Relaxed structures: ScNiAlN

Films of ScNiAlN with (100) faces were cut to different thicknesses. Each has the bulk's composition, and bare surfaces. Indices refer to the conventional cell of the ordered crystal (P4/nmm). The in-plane lattice was held at the bulk's, and all atoms relaxed.

ScNiAlN (P4/nmm), relaxed in PBEsol:
{"group": "P4/nmm", "origin": 2, "cell": {"a": 3.312, "c": 9.228}, "sites": [["Al", "2c", 0.25, 0.25, 0.1808], ["N", "2c", 0.25, 0.25, 0.3858], ["Ni", "2a", 0.25, 0.75, 0], ["Sc", "2c", 0.25, 0.25, 0.6131]]}

ScNiAlN (P4/nmm), relaxed in r2SCAN+rVV10:
{"group": "P4/nmm", "origin": 2, "cell": {"a": 3.335, "c": 9.15}, "sites": [["Al", "2c", 0.25, 0.25, 0.1796], ["N", "2c", 0.25, 0.25, 0.3856], ["Ni", "2a", 0.25, 0.75, 0], ["Sc", "2c", 0.25, 0.25, 0.616]]}

The (100) surface of ScNiAlN (P4/nmm), 5.0 Å film, relaxed in r2SCAN:
12
Lattice="3.345 0 0 0 9.1561 0 0 0 16.3147" pbc="T T F"
Al 1.673 7.426 6.174
Ni 0 9.044 6.419
Sc 1.673 3.669 6.657
N 1.673 5.642 6.668
Al 0 1.587 8.157
N 0 3.559 8.157
Sc 0 5.84 8.157
Ni 1.673 9.055 8.157
N 1.673 5.642 9.647
Sc 1.673 3.669 9.658
Ni 0 9.044 9.896
Al 1.673 7.426 10.14

The (100) surface of ScNiAlN (P4/nmm), 5.0 Å film, relaxed in PBEsol:
12
Lattice="3.3122 0 0 0 9.2284 0 0 0 16.3147" pbc="T T F"
Al 1.656 7.479 6.204
Ni 0 9.12 6.423
Sc 1.656 3.712 6.672
N 1.656 5.68 6.669
Al 0 1.608 8.157
N 0 3.598 8.157
Sc 0 5.863 8.157
Ni 1.656 9.119 8.157
Sc 1.656 3.712 9.643
N 1.656 5.68 9.646
Ni 0 9.12 9.892
Al 1.656 7.479 10.111

The (100) surface of ScNiAlN (P4/nmm), 5.0 Å film, relaxed in r2SCAN+rVV10:
12
Lattice="3.3344 0 0 0 9.1508 0 0 0 16.3147" pbc="T T F"
Al 1.667 7.421 6.17
Ni 0 9.042 6.421
Sc 1.667 3.666 6.655
N 1.667 5.639 6.669
Al 0 1.585 8.157
N 0 3.557 8.157
Sc 0 5.841 8.157
Ni 1.667 9.042 8.157
N 1.667 5.639 9.646
Sc 1.667 3.666 9.66
Ni 0 9.042 9.893
Al 1.667 7.421 10.144

The (100) surface of ScNiAlN (P4/nmm), 6.6 Å film, relaxed in r2SCAN:
16
Lattice="3.345 0 0 0 9.1561 0 0 0 17.972" pbc="T T F"
Al 1.673 7.325 6.144
Ni 0 8.923 6.327
N 1.673 5.544 6.747
Sc 1.673 3.528 6.758
Al 0 1.499 8.021
Ni 1.673 9.02 8.023
N 0 3.469 8.099
Sc 0 5.735 8.063
Ni 0 0.136 9.949
Sc 1.673 3.421 9.909
N 1.673 5.687 9.873
Al 1.673 7.657 9.952
N 0 3.612 11.225
Sc 0 5.628 11.214
Ni 1.673 0.233 11.645
Al 0 1.831 11.828

The (100) surface of ScNiAlN (P4/nmm), 6.6 Å film, relaxed in PBEsol:
16
Lattice="3.3122 0 0 0 9.2284 0 0 0 17.972" pbc="T T F"
Al 1.656 7.389 6.193
Ni 0 9.013 6.332
Sc 1.656 3.588 6.765
N 1.656 5.595 6.767
Al 0 1.528 8.022
Ni 1.656 9.088 8.033
N 0 3.508 8.103
Sc 0 5.753 8.096
Ni 0 0.14 9.939
Sc 1.656 3.475 9.876
N 1.656 5.72 9.869
Al 1.656 7.7 9.95
N 0 3.633 11.205
Sc 0 5.641 11.207
Ni 1.656 0.215 11.64
Al 0 1.84 11.779

The (100) surface of ScNiAlN (P4/nmm), 6.6 Å film, relaxed in r2SCAN+rVV10:
16
Lattice="3.3344 0 0 0 9.1508 0 0 0 17.972" pbc="T T F"
Al 1.667 7.322 6.146
Ni 0 8.927 6.329
N 1.667 5.544 6.75
Sc 1.667 3.529 6.755
Al 0 1.502 8.023
Ni 1.667 9.013 8.026
N 0 3.469 8.105
Sc 0 5.734 8.071
Ni 0 0.138 9.946
Sc 1.667 3.417 9.901
N 1.667 5.682 9.868
Al 1.667 7.648 9.949
N 0 3.607 11.222
Sc 0 5.622 11.217
Ni 1.667 0.223 11.643
Al 0 1.828 11.826

The (100) surface of ScNiAlN (P4/nmm), 8.3 Å film, relaxed in r2SCAN:
20
Lattice="3.345 0 0 0 9.1561 0 0 0 19.6294" pbc="T T F"
Al 1.673 7.377 6.152
Ni 0 9.015 6.272
Sc 1.673 3.614 6.74
N 1.673 5.606 6.723
Al 0 1.591 8.015
Ni 1.673 9.105 7.95
Sc 0 5.766 8.14
N 0 3.541 8.183
Ni 0 0.07 9.815
Sc 1.673 3.577 9.815
N 1.673 5.727 9.815
Al 1.673 7.625 9.815
N 0 3.541 11.447
Sc 0 5.766 11.49
Al 0 1.591 11.614
Ni 1.673 9.105 11.679
Sc 1.673 3.614 12.89
N 1.673 5.606 12.906
Ni 0 9.015 13.357
Al 1.673 7.377 13.477

The (100) surface of ScNiAlN (P4/nmm), 8.3 Å film, relaxed in PBEsol:
20
Lattice="3.3122 0 0 0 9.2284 0 0 0 19.6294" pbc="T T F"
Al 1.656 7.433 6.21
Ni 0 9.098 6.284
N 1.656 5.648 6.743
Sc 1.656 3.666 6.764
Al 0 1.616 8.026
Ni 1.656 9.174 7.966
N 0 3.572 8.192
Sc 0 5.774 8.174
Ni 0 0.079 9.815
Sc 1.656 3.606 9.815
N 1.656 5.764 9.815
Al 1.656 7.67 9.815
N 0 3.572 11.438
Sc 0 5.774 11.455
Al 0 1.616 11.604
Ni 1.656 9.174 11.664
Sc 1.656 3.666 12.865
N 1.656 5.648 12.887
Ni 0 9.098 13.346
Al 1.656 7.433 13.42

The (100) surface of ScNiAlN (P4/nmm), 8.3 Å film, relaxed in r2SCAN+rVV10:
20
Lattice="3.3344 0 0 0 9.1508 0 0 0 19.6294" pbc="T T F"
Al 1.667 7.374 6.156
Ni 0 9.019 6.278
Sc 1.667 3.611 6.739
N 1.667 5.604 6.727
Al 0 1.592 8.022
Ni 1.667 9.095 7.955
Sc 0 5.761 8.145
N 0 3.539 8.186
Ni 0 0.069 9.815
Sc 1.667 3.569 9.815
N 1.667 5.721 9.815
Al 1.667 7.617 9.815
N 0 3.539 11.443
Sc 0 5.761 11.484
Al 0 1.592 11.607
Ni 1.667 9.095 11.675
Sc 1.667 3.611 12.891
N 1.667 5.604 12.902
Ni 0 9.019 13.351
Al 1.667 7.374 13.473

The (100) surface of ScNiAlN (P4/nmm), 9.9 Å film, relaxed in r2SCAN:
24
Lattice="3.345 0 0 0 9.1561 0 0 0 21.2867" pbc="T T F"
Al 1.673 7.289 6.14
Ni 0 8.93 6.234
N 1.673 5.524 6.729
Sc 1.673 3.53 6.758
Ni 1.673 9.012 7.911
Al 0 1.51 7.981
Sc 0 5.686 8.134
N 0 3.465 8.183
Al 1.673 7.55 9.8
Ni 0 9.148 9.757
Sc 1.673 3.503 9.858
N 1.673 5.65 9.854
N 0 3.506 11.432
Sc 0 5.653 11.428
Ni 1.673 0.008 11.53
Al 0 1.606 11.486
N 1.673 5.691 13.104
Sc 1.673 3.47 13.153
Al 1.673 7.646 13.306
Ni 0 0.144 13.376
Sc 0 5.627 14.529
N 0 3.632 14.557
Ni 1.673 0.226 15.053
Al 0 1.867 15.146

The (100) surface of ScNiAlN (P4/nmm), 9.9 Å film, relaxed in PBEsol:
24
Lattice="3.3122 0 0 0 9.2284 0 0 0 21.2867" pbc="T T F"
Al 1.656 7.353 6.201
Ni 0 9.02 6.256
Sc 1.656 3.597 6.791
N 1.656 5.575 6.752
Ni 1.656 9.086 7.934
Al 0 1.541 8.008
N 0 3.502 8.199
Sc 0 5.707 8.187
Al 1.656 7.597 9.811
Ni 0 9.225 9.764
Sc 1.656 3.554 9.86
N 1.656 5.692 9.854
N 0 3.536 11.432
Sc 0 5.675 11.427
Ni 1.656 0.003 11.523
Al 0 1.632 11.476
Sc 1.656 3.521 13.1
N 1.656 5.727 13.088
Al 1.656 7.687 13.279
Ni 0 0.142 13.352
N 0 3.653 14.534
Sc 0 5.631 14.496
Ni 1.656 0.208 15.031
Al 0 1.876 15.085

The (100) surface of ScNiAlN (P4/nmm), 9.9 Å film, relaxed in r2SCAN+rVV10:
24
Lattice="3.3344 0 0 0 9.1508 0 0 0 21.2867" pbc="T T F"
Al 1.667 7.291 6.146
Ni 0 8.937 6.243
N 1.667 5.528 6.737
Sc 1.667 3.533 6.759
Ni 1.667 9.005 7.919
Al 0 1.515 7.991
Sc 0 5.688 8.144
N 0 3.468 8.188
Al 1.667 7.544 9.808
Ni 0 9.143 9.757
Sc 1.667 3.501 9.858
N 1.667 5.646 9.856
N 0 3.504 11.43
Sc 0 5.65 11.429
Ni 1.667 0.008 11.529
Al 0 1.606 11.479
Sc 1.667 3.462 13.143
N 1.667 5.683 13.099
Al 1.667 7.635 13.296
Ni 0 0.145 13.367
Sc 0 5.618 14.527
N 0 3.623 14.55
Ni 1.667 0.213 15.044
Al 0 1.86 15.141
